Relaxed structures: Fm-3m TaC(100) on Pm-3m VIr3(110)

6 cells of TaC(100) on 3 of VIr3(110), with [011] along [1-11]; the film is strained by +4.5% and −1.5% in the plane and −0.2% along its normal. The learned potential PET-MAD placed the film on the substrate, for up to three pairs of terminations. DFT then relaxed up to 6 Å on each side of the interface, with the rest of the substrate held and the rest of the film rigid, and the same atoms of each slab alone.

The interface (36 C, 45 Ir, 36 Ta and 15 V atoms), relaxed in r2SCAN+rVV10:
132
Lattice="3.7997 5.3735 0 -7.5993 5.3735 0 0 0 38.4" pbc="T T F"
Ir -3.801 5.37 6.627
Ir -0.002 5.37 6.627
Ir 3.798 5.37 6.627
V -3.798 2.692 6.716
V 0.002 2.692 6.716
V -3.798 8.066 6.716
Ir -1.9 1.35 7.761
Ir -1.901 4.021 7.76
Ir 1.899 4.021 7.76
Ir -5.7 6.723 7.761
Ir -1.9 6.723 7.761
Ir -1.9 9.394 7.76
Ir -3.8 2.687 9.18
Ir -0.001 2.687 9.18
V -7.597 5.374 9.185
V -3.798 5.374 9.185
V 0.002 5.374 9.185
Ir -3.8 8.06 9.18
Ir -5.7 4.031 10.519
Ir -1.9 4.031 10.519
Ir 1.899 4.031 10.519
Ir -5.7 6.715 10.517
Ir -1.9 6.715 10.517
Ir 1.899 6.715 10.517
Ir 0 0 11.867
V -3.8 2.687 11.867
V 0 2.687 11.867
Ir -3.8 5.373 11.867
Ir 0 5.373 11.867
V -3.8 8.06 11.867
Ir -1.9 1.343 13.21
Ir -5.699 4.03 13.21
Ir -1.9 4.03 13.21
Ir 1.9 4.03 13.21
Ir -5.699 6.717 13.21
Ir -1.9 6.717 13.21
Ir 0.005 2.694 14.535
Ir -3.804 8.052 14.534
V 0 0 14.606
V -3.794 5.367 14.597
V -0.004 5.382 14.599
Ir 0 8.059 14.571
Ir 1.899 4.067 15.848
Ir -5.699 6.678 15.844
Ir -1.866 1.361 15.892
Ir -1.889 4.026 15.941
Ir -1.912 6.719 15.944
Ir -1.934 9.384 15.891
Ir -3.838 5.302 17.145
Ir 0.038 5.434 17.148
Ir 0.001 0.001 17.226
V -0.002 2.627 17.216
V -3.794 8.131 17.209
V -3.796 2.689 17.288
Ir 1.899 3.952 18.478
Ir -5.691 6.797 18.47
Ir -1.977 1.409 18.61
Ir -1.826 9.337 18.611
Ir -1.473 4.06 18.687
Ir -2.372 6.69 18.703
C 1.888 2.7 20.39
C -2.534 1.793 20.613
Ta -0.284 2.281 20.629
C -5.091 3.607 20.62
C -0.661 4.509 20.599
C -3.165 6.267 20.61
Ta -3.54 8.499 20.634
C -0.013 0.012 20.77
Ta -2.977 4.038 20.763
Ta 1.661 5.014 20.795
Ta -5.497 5.756 20.795
Ta -0.844 6.744 20.764
C -0.318 2.27 22.835
Ta -0.647 4.486 22.835
Ta -3.179 6.289 22.832
C -3.509 8.507 22.838
Ta -0.018 0.017 22.937
Ta -2.502 1.847 22.897
Ta 1.886 2.699 22.881
C -2.861 4.056 22.877
C 1.574 4.945 22.904
C -5.403 5.831 22.905
C -0.965 6.72 22.877
Ta -1.322 8.931 22.898
C -0.014 0.014 25.119
C -2.545 1.806 25.095
Ta -0.342 2.255 25.087
C 1.886 2.702 25.075
C -5.082 3.597 25.095
Ta -2.872 4.052 25.069
C -0.647 4.492 25.078
Ta 1.58 4.938 25.075
Ta -5.409 5.842 25.076
C -3.18 6.284 25.078
Ta -0.955 6.724 25.069
Ta -3.484 8.521 25.088
Ta -0.014 0.014 27.299
Ta -2.547 1.806 27.299
C -0.33 2.253 27.299
Ta 1.886 2.701 27.299
Ta -5.08 3.597 27.299
C -2.864 4.045 27.299
Ta -0.647 4.492 27.299
C 1.569 4.94 27.299
C -5.397 5.836 27.299
Ta -3.18 6.284 27.299
C -0.964 6.731 27.299
C -3.497 8.523 27.299
C -0.014 0.012 29.538
C -2.547 1.803 29.538
Ta -0.33 2.252 29.465
C 1.886 2.699 29.538
C -5.08 3.595 29.538
Ta -2.863 4.044 29.465
C -0.647 4.49 29.538
Ta 1.57 4.939 29.465
Ta -5.396 5.835 29.465
C -3.181 6.281 29.538
Ta -0.963 6.73 29.465
Ta -3.496 8.522 29.465
Ta -0.013 0.015 31.588
Ta -2.546 1.806 31.588
Ta 1.887 2.701 31.588
Ta -5.079 3.597 31.588
Ta -0.646 4.492 31.588
Ta -3.179 6.284 31.588
C -0.33 2.251 31.797
C -2.863 4.042 31.797
C 1.57 4.938 31.797
C -5.396 5.833 31.797
C -0.963 6.729 31.797
C -3.496 8.52 31.797

The strained slab of Fm-3m TaC(100) alone (36 C and 36 Ta atoms), relaxed in r2SCAN+rVV10:
72
Lattice="3.7997 5.3735 0 -7.5993 5.3735 0 0 0 25.6" pbc="T T F"
C -0.014 0.01 7.199
C -2.547 1.801 7.199
C 1.886 2.696 7.199
C -5.08 3.592 7.199
C -0.647 4.488 7.199
C -3.18 6.279 7.199
Ta -0.331 2.248 7.39
Ta -2.864 4.04 7.39
Ta 1.569 4.935 7.39
Ta -5.397 5.831 7.39
Ta -0.964 6.726 7.39
Ta -3.497 8.518 7.39
Ta -0.014 0.01 9.504
Ta -2.547 1.801 9.504
C -0.331 2.248 9.451
Ta 1.886 2.696 9.504
Ta -5.08 3.592 9.504
C -2.864 4.04 9.451
Ta -0.647 4.487 9.504
C 1.569 4.935 9.451
C -5.397 5.831 9.451
Ta -3.18 6.279 9.504
C -0.964 6.726 9.451
C -3.497 8.518 9.451
C -0.013 0.012 11.705
C -2.546 1.803 11.705
Ta -0.33 2.251 11.656
C 1.887 2.699 11.705
C -5.079 3.595 11.705
Ta -2.863 4.043 11.656
C -0.646 4.49 11.705
Ta 1.57 4.938 11.656
Ta -5.396 5.834 11.656
C -3.179 6.281 11.705
Ta -0.963 6.729 11.656
Ta -3.496 8.521 11.656
Ta -0.014 0.01 13.904
Ta -2.547 1.801 13.904
C -0.331 2.249 13.904
Ta 1.886 2.696 13.904
Ta -5.08 3.592 13.904
C -2.864 4.04 13.904
Ta -0.647 4.488 13.904
C 1.569 4.935 13.904
C -5.397 5.831 13.904
Ta -3.18 6.279 13.904
C -0.964 6.727 13.904
C -3.497 8.518 13.904
Ta -0.33 2.248 16.069
C 1.885 2.694 16.142
Ta -2.863 4.039 16.069
C -0.648 4.485 16.142
Ta 1.569 4.935 16.069
C 3.785 5.381 16.142
Ta -5.397 5.83 16.069
C -3.181 6.277 16.142
Ta -0.964 6.726 16.069
C 1.252 7.172 16.142
Ta -3.497 8.517 16.069
C -1.281 8.963 16.142
Ta -0.013 0.01 18.193
Ta -2.546 1.801 18.193
Ta 1.887 2.697 18.193
Ta -5.079 3.592 18.193
Ta -0.646 4.488 18.193
Ta -3.179 6.279 18.193
C -0.33 2.247 18.402
C -2.863 4.038 18.402
C 1.57 4.933 18.402
C -5.396 5.829 18.402
C -0.963 6.724 18.402
C -3.496 8.516 18.402

The interface (36 C, 45 Ir, 36 Ta and 15 V atoms), relaxed in r2SCAN+rVV10:
132
Lattice="3.7997 5.3735 0 -7.5993 5.3735 0 0 0 38.4" pbc="T T F"
Ir -5.695 4.08 6.641
Ir -1.896 4.08 6.641
Ir 1.904 4.08 6.641
Ir -5.698 6.669 6.64
Ir -1.898 6.669 6.64
Ir 1.901 6.669 6.64
V -7.596 5.374 7.764
V -3.797 5.374 7.764
V 0.003 5.374 7.764
Ir -3.798 2.688 7.91
Ir 0.002 2.688 7.91
Ir -3.798 8.062 7.91
Ir -1.899 1.347 9.24
Ir -1.901 4.025 9.243
Ir 1.899 4.025 9.243
Ir -5.698 6.72 9.24
Ir -1.898 6.72 9.24
Ir -1.901 9.398 9.243
V -3.797 2.685 10.529
V 0.003 2.685 10.529
V -3.797 8.059 10.529
Ir 0.001 0.001 10.584
Ir -3.799 5.375 10.584
Ir 0.001 5.375 10.584
Ir -1.9 1.343 11.907
Ir -5.699 4.03 11.907
Ir -1.9 4.03 11.907
Ir 1.9 4.03 11.907
Ir -5.699 6.717 11.907
Ir -1.9 6.717 11.907
V 0 0 13.25
Ir -3.8 2.687 13.25
Ir 0 2.687 13.25
V -3.8 5.373 13.25
V 0 5.373 13.25
Ir -3.8 8.06 13.25
Ir -1.904 4.031 14.617
Ir 1.886 4.035 14.59
Ir -5.702 6.717 14.602
Ir -1.907 6.719 14.606
Ir 1.896 6.715 14.585
Ir -1.903 9.396 14.598
V 0.013 2.702 15.919
Ir -3.817 5.375 15.94
Ir -0.005 5.385 15.928
Ir 3.793 5.373 15.88
V -3.771 2.686 15.978
V -3.763 8.026 15.952
Ir -1.829 1.432 17.227
Ir -1.928 4.03 17.298
Ir 1.852 3.99 17.252
Ir -5.735 6.738 17.282
Ir -1.923 6.747 17.261
Ir -1.925 9.416 17.321
V -3.819 10.609 18.415
V -3.742 5.352 18.558
Ir -3.861 8.052 18.591
Ir -0.08 8.055 18.624
Ir -0.03 2.737 18.725
V 0.63 5.528 18.738
C -3.447 9.179 20.441
C 1.575 5.532 20.543
C -0.886 7.299 20.533
C -2.853 4.664 20.554
C -5.291 6.395 20.625
Ta -2.399 2.343 20.744
C -0.267 2.825 20.724
Ta 1.944 3.346 20.663
Ta -5.071 4.159 20.695
Ta 0.202 0.698 20.845
Ta -0.751 4.963 20.797
Ta -3.052 6.864 20.781
C 1.969 3.298 22.844
C 0.067 0.604 22.924
C -2.473 2.388 22.873
Ta -0.233 2.86 22.907
C -5.012 4.173 22.859
Ta -2.851 4.606 22.877
C -0.577 5.074 22.899
Ta 1.642 5.518 22.853
Ta -5.272 6.441 22.89
C -3.097 6.885 22.896
Ta -0.871 7.294 22.866
Ta -3.426 9.137 22.866
Ta 0.046 0.581 25.076
Ta -2.495 2.372 25.07
C -0.253 2.84 25.096
Ta 1.984 3.308 25.078
Ta -5.018 4.171 25.07
C -2.79 4.628 25.089
Ta -0.559 5.098 25.077
C 1.643 5.525 25.093
C -5.317 6.42 25.095
Ta -3.081 6.881 25.071
C -0.886 7.32 25.083
C -3.42 9.107 25.078
C 0.062 0.6 27.298
C -2.471 2.392 27.298
Ta -0.254 2.839 27.298
C 1.962 3.287 27.298
C -5.004 4.183 27.298
Ta -2.788 4.631 27.298
C -0.571 5.078 27.298
Ta 1.645 5.526 27.298
Ta -5.321 6.422 27.298
C -3.104 6.87 27.298
Ta -0.888 7.317 27.298
Ta -3.421 9.109 27.298
Ta 0.062 0.6 29.464
Ta -2.471 2.391 29.464
C -0.255 2.837 29.537
Ta 1.962 3.286 29.464
Ta -5.004 4.182 29.464
C -2.788 4.628 29.537
Ta -0.571 5.078 29.464
C 1.645 5.524 29.537
C -5.321 6.42 29.537
Ta -3.104 6.869 29.464
C -0.888 7.315 29.537
C -3.421 9.107 29.537
Ta -0.253 2.84 31.587
Ta -2.786 4.631 31.587
Ta 1.647 5.526 31.587
Ta -5.319 6.422 31.587
Ta -0.886 7.318 31.587
Ta -3.42 9.109 31.587
C 0.063 0.598 31.796
C -2.47 2.389 31.796
C 1.963 3.285 31.796
C -5.003 4.181 31.796
C -0.57 5.076 31.796
C -3.103 6.867 31.796
